Relaxed crystal structures

ErNi2Al (P63/mmc), relaxed in r2SCAN:
{"group": "P6_3/mmc", "cell": {"a": 4.106, "c": 8.734}, "sites": [["Er", "2c", "1/3", "2/3", 0.25], ["Ni", "4f", "1/3", "2/3", 0.5632], ["Al", "2a", 0, 0, 0]]}

Ni3Ga2Al (Cmmm), relaxed in r2SCAN:
{"group": "Cmmm", "cell": {"a": 4.048, "b": 12.141, "c": 2.893}, "sites": [["Al", "2a", 0, 0, 0], ["Ga", "4i", 0, 0.3355, 0], ["Ni", "2c", 0.5, 0, 0.5], ["Ni", "4j", 0, 0.1676, 0.5]]}

Ni3Ga2Al (P6/mmm), relaxed in r2SCAN:
{"group": "P6/mmm", "cell": {"a": 4.904, "c": 3.978}, "sites": [["Ni", "3f", 0.5, 0, 0], ["Al", "1a", 0, 0, 0], ["Ga", "2d", "1/3", "2/3", 0.5]]}

NiPdAl2 (Fm-3m), relaxed in r2SCAN:
{"group": "Fm-3m", "cell": {"a": 5.933}, "sites": [["Al", "8c", 0.25, 0.25, 0.25], ["Ni", "4a", 0, 0, 0], ["Pd", "4b", 0.5, 0.5, 0.5]]}

NiPtAl2 (P4/mmm), relaxed in r2SCAN:
{"group": "P4/mmm", "cell": {"a": 2.968, "c": 5.935}, "sites": [["Ni", "1a", 0, 0, 0], ["Pt", "1b", 0, 0, 0.5], ["Al", "2h", 0.5, 0.5, 0.2302]]}

Ni2PtAl3 (P-3m1), relaxed in r2SCAN:
{"group": "P-3m1", "cell": {"a": 4.146, "c": 5.114}, "sites": [["Pt", "1a", 0, 0, 0], ["Ni", "2d", "1/3", "2/3", 0.3322], ["Al", "2d", "1/3", "2/3", 0.8144], ["Al", "1b", 0, 0, 0.5]]}

Ni3ZnAlSi5 (P3m1), relaxed in r2SCAN:
{"group": "P3m1", "cell": {"a": 3.797, "c": 11.266}, "sites": [["Ni", "1a", 0, 0, 0], ["Ni", "1c", "2/3", "1/3", 0.2706], ["Ni", "1b", "1/3", "2/3", 0.7293], ["Zn", "1a", 0, 0, 0.5075], ["Si", "1a", 0, 0, 0.2136], ["Si", "1a", 0, 0, 0.7932], ["Al", "1b", "1/3", "2/3", 0.3543], ["Si", "1c", "2/3", "1/3", 0.6563], ["Si", "1c", "2/3", "1/3", 0.0723], ["Si", "1b", "1/3", "2/3", 0.9328]]}

Ni3BeAlSi5 (P3m1), relaxed in r2SCAN:
{"group": "P3m1", "cell": {"a": 3.785, "c": 10.34}, "sites": [["Ni", "1a", 0, 0, 0], ["Ni", "1c", "2/3", "1/3", 0.3034], ["Ni", "1b", "1/3", "2/3", 0.6607], ["Be", "1a", 0, 0, 0.5844], ["Si", "1a", 0, 0, 0.2294], ["Si", "1a", 0, 0, 0.7851], ["Al", "1b", "1/3", "2/3", 0.3956], ["Si", "1c", "2/3", "1/3", 0.5338], ["Si", "1c", "2/3", "1/3", 0.0853], ["Si", "1b", "1/3", "2/3", 0.9108]]}

Ni2InAl (Fm-3m), relaxed in r2SCAN:
{"group": "Fm-3m", "cell": {"a": 5.998}, "sites": [["Ni", "8c", 0.25, 0.25, 0.25], ["Al", "4a", 0, 0, 0], ["In", "4b", 0.5, 0.5, 0.5]]}

Ni3BeAlSi (P3m1), relaxed in r2SCAN:
{"group": "P3m1", "cell": {"a": 3.888, "c": 4.799}, "sites": [["Al", "1a", 0, 0, 0], ["Be", "1c", "2/3", "1/3", 0.3133], ["Si", "1b", "1/3", "2/3", 0.6547], ["Ni", "1a", 0, 0, 0.4937], ["Ni", "1c", "2/3", "1/3", 0.8016], ["Ni", "1b", "1/3", "2/3", 0.1747]]}

NiPdAl2 (P4/mmm), relaxed in r2SCAN:
{"group": "P4/mmm", "cell": {"a": 2.937, "c": 6.021}, "sites": [["Ni", "1a", 0, 0, 0], ["Pd", "1b", 0, 0, 0.5], ["Al", "2h", 0.5, 0.5, 0.2301]]}

Ni3Ga2Al (Cmmm), relaxed in PBEsol:
{"group": "Cmmm", "cell": {"a": 4.045, "b": 12.131, "c": 2.887}, "sites": [["Al", "2a", 0, 0, 0], ["Ga", "4i", 0, 0.3355, 0], ["Ni", "2c", 0.5, 0, 0.5], ["Ni", "4j", 0, 0.1679, 0.5]]}

Ni3Ga2Al (P212121), relaxed in r2SCAN:
{"group": "P2_12_12_1", "cell": {"a": 4.598, "b": 4.596, "c": 13.773}, "sites": [["Ni", "4a", 0.1484, 0.1429, 0.0476], ["Ni", "4a", 0.1405, 0.1389, 0.3816], ["Ni", "4a", 0.1429, 0.1494, 0.715], ["Ga", "4a", 0.8421, 0.8363, 0.2815], ["Al", "4a", 0.8413, 0.8495, 0.6145], ["Ga", "4a", 0.8483, 0.8461, 0.9476]]}

Ni3Ga2Al (P-3m1), relaxed in r2SCAN:
{"group": "P-3m1", "cell": {"a": 4.061, "c": 4.976}, "sites": [["Ni", "1a", 0, 0, 0], ["Ni", "2d", "1/3", "2/3", 0.3293], ["Ga", "2d", "1/3", "2/3", 0.8275], ["Al", "1b", 0, 0, 0.5]]}

Ni3Ga2Al (P-6m2), relaxed in r2SCAN:
{"group": "P-6m2", "cell": {"a": 4.901, "c": 3.989}, "sites": [["Ni", "3j", 0.5001, 0.4999, 0], ["Ga", "1a", 0, 0, 0], ["Ga", "1d", "1/3", "2/3", 0.5], ["Al", "1f", "2/3", "1/3", 0.5]]}
